Relaxed surfaces of Ta3Fe8Al (P3m1)

Miller indices refer to the conventional cell with roughly a = 4.7 Å, c = 7.8 Å. A slab's termination, or an adsorbate's site, needn't be the most stable one. Unless it was free, the lattice is the bulk crystal's, which may come from another functional.

A (0001) slab (2 Al, 16 Fe and 6 Ta atoms, net moment 33.9 μB), relaxed in r2SCAN with the first 8 atoms held:
24
Lattice="4.8275 0 0 -2.4137 4.1807 0 0 0 29.094" pbc="T T F"
Fe 2.414 1.394 11.823
Ta 0 2.787 12.357
Fe 1.194 0.69 13.799
Fe 3.633 0.69 13.799
Fe 2.414 2.802 13.799
Al 0 2.787 15.295
Fe 2.414 1.394 15.753
Ta 0 0 16.209
Al 0 2.787 7.62
Fe 2.414 1.394 7.792
Ta 0 0 8.434
Fe -1.194 2.098 9.855
Fe 1.194 2.098 9.855
Fe 0 4.166 9.855
Ta 0 0 11.371
Fe -1.184 2.104 17.715
Fe 1.184 2.104 17.715
Fe 0 4.154 17.715
Ta 0 0 19.186
Fe 2.414 1.394 19.685
Ta 0 2.787 20.233
Fe 1.194 0.689 21.613
Fe 3.634 0.689 21.613
Fe 2.414 2.802 21.613

A (10-10) slab (3 Al, 24 Fe and 9 Ta atoms, net moment 51.7 μB), relaxed in r2SCAN with the first 12 atoms held:
36
Lattice="4.8275 0 0 0 7.8451 0 0 0 26.09" pbc="T T F"
Ta 0 3.962 11.645
Fe 2.414 5.404 11.631
Al 0 6.9 11.645
Fe 1.184 1.474 12.329
Fe 3.644 1.474 12.329
Fe 2.414 3.429 13.039
Fe 2.414 7.358 13.039
Fe 1.194 5.404 13.743
Fe 3.633 5.404 13.743
Ta 0 2.965 14.432
Ta 0 7.814 14.432
Fe 2.414 1.474 14.459
Fe 0 5.433 7.41
Al 2.414 6.837 7.639
Ta 2.414 3.979 7.666
Fe 1.26 1.455 8.07
Fe 3.567 1.455 8.07
Fe 0 3.43 8.75
Fe 0 7.367 8.85
Fe 1.208 5.405 9.592
Fe 3.619 5.405 9.592
Fe 0 1.494 10.248
Ta 2.414 2.966 10.271
Ta 2.414 7.831 10.283
Ta 2.414 3.946 15.827
Fe 0 5.391 15.843
Al 2.414 6.872 15.782
Fe 1.221 1.457 16.487
Fe 3.606 1.457 16.487
Fe 0 3.416 17.302
Fe 0 7.348 17.257
Fe 1.254 5.406 17.966
Fe 3.573 5.406 17.966
Ta 2.414 0.051 18.409
Ta 2.414 2.9 18.457
Fe 0 1.448 18.77

A (10-11) slab (3 Al, 24 Fe and 9 Ta atoms, net moment 51.8 μB), relaxed in r2SCAN with the first 12 atoms held:
36
Lattice="4.8275 0 0 2.4137 8.8895 0 0 0 25.3596" pbc="T T F"
Ta 2.414 0.65 11.14
Fe 1.219 3.127 11.678
Fe 3.608 3.127 11.678
Fe 4.827 5.183 11.976
Fe 3.597 7.248 12.271
Fe 6.058 7.248 12.271
Ta 4.827 0.875 12.838
Ta 2.414 4.93 13.42
Fe 2.414 2.154 13.504
Fe 4.827 8.638 13.817
Al 4.827 3.468 14.22
Fe 4.827 6.246 14.152
Ta 4.827 2.63 7.738
Fe 3.589 4.999 7.986
Fe 6.066 4.999 7.986
Fe 2.414 7.116 8.245
Fe 1.232 0.379 8.605
Fe 3.596 0.379 8.605
Ta 2.414 2.824 9.179
Ta 4.827 6.921 9.651
Fe 4.827 4.164 9.806
Fe 4.827 1.708 10.163
Fe 2.414 8.165 10.427
Al 2.414 5.43 10.54
Ta 2.414 7.561 14.835
Fe 1.181 1.165 15.359
Fe 3.647 1.165 15.359
Fe 2.414 3.253 15.624
Fe 3.643 5.31 16.019
Fe 6.012 5.31 16.019
Ta 4.827 7.78 16.49
Ta 4.827 2.95 16.989
Fe 4.827 0.22 17.27
Fe 2.414 6.713 17.574
Al 2.414 1.504 17.679
Fe 2.414 4.131 17.788

A (01-11) slab (6 Al, 48 Fe and 18 Ta atoms, net moment 104.9 μB), relaxed in r2SCAN with the first 26 atoms held:
72
Lattice="9.2114 0 0 2.53 9.3176 0 0 0 25.9686" pbc="T T F"
Al 9.672 2.376 11.14
Al 10.937 7.035 11.14
Fe 7.758 0.395 11.83
Ta 5.055 1.129 11.76
Fe 9.023 5.053 11.83
Ta 6.32 5.787 11.76
Fe 2.115 4.428 12.154
Fe 3.38 9.087 12.154
Ta 7.169 3.056 12.521
Fe 4.43 3.799 12.485
Ta 8.434 7.714 12.521
Fe 5.695 8.458 12.485
Ta 2.504 1.821 13.169
Ta 3.769 6.48 13.169
Fe 9.037 1.311 13.694
Fe 9.663 3.616 13.694
Fe 10.302 5.97 13.694
Fe 10.927 8.275 13.694
Fe 6.715 0.678 14.002
Fe 7.98 5.337 14.002
Fe 4.406 0.03 14.294
Fe 5.051 2.404 14.294
Fe 5.671 4.689 14.294
Fe 6.316 7.063 14.294
Al 2.99 4.19 14.829
Al 4.255 8.849 14.829
Al 8.285 5.251 7.73
Fe 6.36 3.391 8.059
Fe 7.551 7.833 8.054
Ta 3.771 3.96 8.301
Ta 5.036 8.655 8.307
Fe 8.83 2.64 8.385
Fe 10.062 7.243 8.378
Fe 1.924 1.983 8.74
Fe 3.149 6.648 8.739
Ta 4.664 1.232 8.966
Ta 5.829 5.921 8.957
Ta 9.186 0.005 9.519
Ta 10.469 4.663 9.509
Fe 7.166 1.792 9.936
Fe 9.068 8.806 9.937
Fe 7.786 4.132 10.004
Fe 8.42 6.475 10.002
Fe 5.472 3.515 10.317
Fe 6.736 8.175 10.316
Fe 2.509 0.597 10.617
Fe 3.13 2.873 10.614
Fe 3.764 5.263 10.617
Fe 4.378 7.538 10.62
Ta 7.621 2.939 15.46
Ta 8.873 7.589 15.462
Fe 1.083 2.205 15.554
Fe 2.325 6.875 15.562
Fe 4.626 6.25 15.79
Fe 3.374 1.581 15.865
Fe 6.972 5.611 16.118
Fe 5.707 0.955 16.191
Ta 8.448 0.198 16.33
Ta 9.733 4.871 16.304
Ta 5.026 3.618 16.746
Ta 6.293 8.313 16.751
Fe 1.744 0.755 17.436
Fe 2.405 3.122 17.431
Fe 3.066 5.406 17.378
Fe 3.697 7.761 17.391
Fe 9.232 2.523 17.7
Fe 10.495 7.122 17.764
Fe 7.431 4.202 17.896
Fe 8.093 6.584 17.916
Fe 6.913 1.892 17.965
Fe 8.797 8.832 17.958
Al 5.514 6.003 18.248
